Relaxed structures: P41212 SiO2(101) on R-3c CaCO3(10-14)

1 cell of SiO2(101) on 1 of CaCO3(10-14), with [010] along [1-210]; the film is strained by +1.1% and −4.9% in the plane and −1.3% along its normal. The learned potential PET-MAD placed the film on the substrate, for up to three pairs of terminations. DFT then relaxed up to 6 Å on each side of the interface, with the rest of the substrate held and the rest of the film rigid, and the same atoms of each slab alone.

The interface (12 C, 12 Ca, 76 O and 20 Si atoms), relaxed in r2SCAN+rVV10:
120
Lattice="5.0064 0 0 0 8.0444 0 0 0 50.4" pbc="T T F"
O 4.182 1.812 7.128
O 0.812 5.827 7.134
O 1.251 2.42 7.707
O 3.743 6.442 7.707
C 4.97 2.534 7.803
C 0.024 6.555 7.803
Ca 2.519 0.426 7.882
Ca 2.481 4.445 7.883
O 4.492 3.443 8.607
O 0.503 7.471 8.6
O 3.112 0.83 10.078
O 1.89 4.855 10.077
C 2.493 1.647 10.857
O 1.21 1.677 10.864
Ca 4.998 3.685 10.854
C 2.508 5.67 10.858
O 3.791 5.7 10.867
Ca 0.004 7.705 10.853
O 3.162 2.425 11.628
O 1.838 6.445 11.631
O 0.645 3.927 13.101
O 4.361 7.949 13.101
C 0 0.708 13.879
O 1.291 0.708 13.879
Ca 2.503 2.719 13.879
C 0 4.73 13.879
O 3.716 4.73 13.879
Ca 2.503 6.741 13.879
O 4.361 1.512 14.656
O 0.645 5.534 14.656
O 1.858 3.021 16.116
O 3.149 7.043 16.116
Ca 0 1.813 16.894
C 2.503 3.824 16.894
O 3.794 3.824 16.894
Ca 0 5.835 16.894
O 1.212 7.846 16.894
C 2.503 7.846 16.894
O 3.149 0.605 17.671
O 1.858 4.627 17.671
O 0.62 1.936 19.093
O 4.376 6.219 19.153
O 1.361 7.009 19.748
C 0.056 2.807 19.846
Ca 2.583 0.921 19.941
O 3.778 2.904 19.893
Ca 2.561 4.949 19.915
C 0.085 7.003 19.877
O 0.778 3.57 20.573
O 4.526 7.784 20.743
O 1.571 5.584 22.065
O 3.757 5.328 22.153
O 2.051 1.718 22.386
C 2.706 5.982 22.526
Ca 0.39 3.742 22.84
Ca 0.118 7.266 22.986
O 2.773 7.033 23.238
O 4.104 1.721 23.321
C 2.875 1.953 23.291
O 2.338 2.671 24.366
O 0.328 5.27 24.445
O 0.244 7.637 25.503
Si 0.61 6.038 25.776
Si 2.368 2.372 26.003
O 2.172 6.094 26.22
O 3.348 1.15 26.355
O 0.842 2.014 26.381
Si 4.888 0.731 26.599
O 2.83 3.649 26.838
O 4.678 5.525 27.011
Si 3.108 5.207 27.171
O 0.097 0.12 28.086
O 2.667 5.562 28.679
O 4.949 2.22 29.537
Si 0.307 0.655 29.599
O 1.845 0.493 30.078
Si 2.232 5.052 30.129
O 0.682 4.62 30.187
Si 4.736 3.392 30.614
O 3.186 3.825 30.555
O 4.348 7.95 30.665
Si 2.813 7.792 31.132
O 2.444 6.23 31.201
O 0.102 2.827 32.086
O 2.609 0.331 32.623
O 4.949 4.974 33.506
Si 0.31 3.411 33.577
O 1.845 3.253 34.043
Si 2.232 7.812 34.094
O 0.682 7.379 34.151
O 3.186 6.584 34.52
O 4.348 2.665 34.629
Si 4.736 6.151 34.579
Si 2.813 2.507 35.096
O 2.444 0.945 35.166
O 0.102 5.587 36.05
O 2.609 3.091 36.587
Si 0.31 6.171 37.541
O 4.949 7.734 37.471
O 1.845 6.013 38.007
O 0.682 2.094 38.116
Si 2.232 2.527 38.058
Si 4.736 0.867 38.543
O 3.186 1.299 38.484
O 4.348 5.424 38.594
O 2.476 3.698 39.128
Si 2.795 5.275 39.112
O 0.381 0.265 39.878
O 2.455 5.778 40.64
Si 0.992 0.808 41.268
O 0.589 2.386 41.286
O 2.592 0.724 41.473
Si 2.504 5.37 42.244
O 3.75 4.312 42.338
O 0.186 7.908 42.337
Si 4.951 3.267 42.503
Si 3.645 0.316 42.654
O 1.19 4.429 42.76
O 2.889 6.829 43.024
O 4.075 1.879 43.264

The strained slab of P41212 SiO2(101) alone (40 O and 20 Si atoms), relaxed in r2SCAN+rVV10:
60
Lattice="5.0064 0 0 0 8.0444 0 0 0 32" pbc="T T F"
O 1.567 4.049 7.207
O 0.435 7.15 7.46
O 3.677 1.486 7.7
Si 1.148 5.632 7.858
Si 2.412 2.667 7.956
O 1.209 1.633 8.126
Si 4.994 0.569 8.236
O 2.687 6.056 8.181
O 0.094 5.197 9.033
O 3.087 3.53 9.156
Si 3.501 5.108 9.233
O 4.961 0.153 9.839
O 2.877 5.665 10.602
O 4.974 2.229 11.345
Si 0.29 0.652 11.37
O 1.844 0.497 11.887
Si 2.231 5.056 11.938
O 0.681 4.623 11.996
Si 4.735 3.395 12.423
O 3.185 3.828 12.364
O 4.347 7.953 12.474
Si 2.812 7.796 12.941
O 2.442 6.234 13.01
O 0.101 2.831 13.895
O 2.608 0.335 14.432
O 4.948 4.978 15.315
Si 0.309 3.415 15.385
O 1.844 3.257 15.851
Si 2.231 7.815 15.902
O 0.681 7.383 15.96
O 3.185 6.588 16.328
O 4.347 2.668 16.438
Si 4.735 6.155 16.387
Si 2.812 2.511 16.905
O 2.442 0.949 16.974
O 0.101 5.59 17.859
O 2.608 3.095 18.396
Si 0.309 6.175 19.35
O 4.948 7.737 19.279
O 1.844 6.016 19.816
O 0.681 2.098 19.924
Si 2.231 2.531 19.867
O 3.185 1.303 20.293
Si 4.735 0.87 20.352
O 4.347 5.428 20.403
O 2.474 3.702 20.937
Si 2.793 5.279 20.921
O 0.38 0.269 21.687
O 2.454 5.781 22.449
Si 0.991 0.811 23.077
O 0.587 2.389 23.095
O 2.59 0.727 23.282
O 3.749 4.316 24.147
Si 2.503 5.373 24.053
O 0.185 7.912 24.146
Si 4.949 3.271 24.312
Si 3.643 0.32 24.463
O 1.188 4.432 24.569
O 2.888 6.833 24.832
O 4.074 1.883 25.073
